Relaxed crystal structures

CaFeRuO4 (P63mc), relaxed in r2SCAN+U:
{"group": "P6_3mc", "cell": {"a": 3.31, "c": 17.111}, "sites": [["Ca", "2b", "1/3", "2/3", 0], ["Fe", "2b", "1/3", "2/3", 0.3265], ["Ru", "2b", "1/3", "2/3", 0.6508], ["O", "2a", 0, 0, 0.0915], ["O", "2b", "1/3", "2/3", 0.1993], ["O", "2b", "1/3", "2/3", 0.4367], ["O", "2b", "1/3", "2/3", 0.8139]]}

CaFeRuO4 (Pnma), relaxed in r2SCAN+U:
{"group": "Pnma", "cell": {"a": 9.248, "b": 3, "c": 10.924}, "sites": [["Ca", "4c", 0.7634, 0.25, 0.6578], ["Fe", "4c", 0.4142, 0.25, 0.1013], ["Ru", "4c", 0.4403, 0.25, 0.6168], ["O", "4c", 0.2048, 0.25, 0.1665], ["O", "4c", 0.1193, 0.25, 0.4757], ["O", "4c", 0.527, 0.25, 0.7881], ["O", "4c", 0.4138, 0.25, 0.4265]]}

CaFeRuO4 (P21/c), relaxed in r2SCAN+U:
{"group": "P2_1/c", "cell": {"a": 6.088, "b": 10.751, "c": 9.246, "beta": 90.12}, "sites": [["Ca", "4e", 0.1235, 0.6501, 0.7595], ["Ca", "4e", 0.6228, 0.6557, 0.7557], ["Ru", "4e", 0.1264, 0.1038, 0.4152], ["Fe", "4e", 0.6182, 0.1061, 0.4133], ["Ru", "4e", 0.1209, 0.6167, 0.4378], ["Fe", "4e", 0.6195, 0.6133, 0.4339], ["O", "4e", 0.1305, 0.1694, 0.2054], ["O", "4e", 0.6233, 0.1671, 0.2077], ["O", "4e", 0.1326, 0.4739, 0.1159], ["O", "4e", 0.6228, 0.4766, 0.1195], ["O", "4e", 0.124, 0.7869, 0.5229], ["O", "4e", 0.6144, 0.7795, 0.5259], ["O", "4e", 0.1257, 0.4271, 0.4157], ["O", "4e", 0.6288, 0.4285, 0.4158]]}

CaFeRuO4 (Pmmn), relaxed in r2SCAN+U:
{"group": "Pmmn", "origin": 2, "cell": {"a": 5.901, "b": 11.118, "c": 5.203}, "sites": [["Ca", "2a", 0.25, 0.25, 0.0305], ["Ca", "2b", 0.25, 0.75, 0.3442], ["Fe", "4e", 0.25, 0.9854, -0.0213], ["Ru", "4d", 0, 0, 0.5], ["O", "4e", 0.25, 0.0923, 0.3214], ["O", "4e", 0.25, 0.8929, 0.6581], ["O", "8g", 0.0021, 0.1043, 0.8393]]}

CaFeRuO4 (Pmc21), relaxed in r2SCAN+U:
{"group": "Pmc2_1", "cell": {"a": 3.017, "b": 10.812, "c": 9.254}, "sites": [["Ca", "2a", 0, 0.4064, 0.758], ["Ca", "2b", 0.5, 0.0987, 0.2396], ["Fe", "2a", 0, 0.8576, 0.4103], ["Fe", "2b", 0.5, 0.134, 0.5612], ["Ru", "2b", 0.5, 0.6477, 0.5818], ["Ru", "2a", 0, 0.3658, 0.4389], ["O", "2a", 0, 0.9159, 0.2028], ["O", "2b", 0.5, 0.5805, 0.7939], ["O", "2a", 0, 0.2212, 0.1139], ["O", "2b", 0.5, 0.273, 0.8781], ["O", "2a", 0, 0.5342, 0.5261], ["O", "2b", 0.5, 0.9673, 0.4708], ["O", "2a", 0, 0.1756, 0.4149], ["O", "2b", 0.5, 0.3203, 0.5851]]}

CaFeRuO4 (P21/m), relaxed in r2SCAN+U:
{"group": "P2_1/m", "cell": {"a": 6.193, "b": 10.03, "c": 5.119, "beta": 107.63}, "sites": [["Ca", "2e", 0.9421, 0.25, 0.7633], ["Ca", "2e", 0.4397, 0.25, 0.7645], ["Fe", "4f", 0.8152, 0.0689, 0.2484], ["Ru", "4f", 0.3167, 0.0682, 0.267], ["O", "2e", 0.7796, 0.25, 0.1121], ["O", "2e", 0.2774, 0.25, 0.1159], ["O", "4f", 0.8655, 0.8941, 0.4635], ["O", "4f", 0.3671, 0.8902, 0.469], ["O", "2a", 0, 0, 0], ["O", "2b", 0.5, 0, 0]]}

CaFeRuO4 (Pnma), relaxed in r2SCAN+U:
{"group": "Pnma", "cell": {"a": 11.233, "b": 6.341, "c": 5.042}, "sites": [["Ca", "4c", 0.2695, 0.25, 0.9833], ["Fe", "4c", 0.0715, 0.25, 0.4205], ["Ru", "4a", 0, 0, 0], ["O", "4c", 0.0711, 0.25, 0.7958], ["O", "4c", 0.4259, 0.25, 0.2801], ["O", "8d", 0.1452, 0.0188, 0.2435]]}
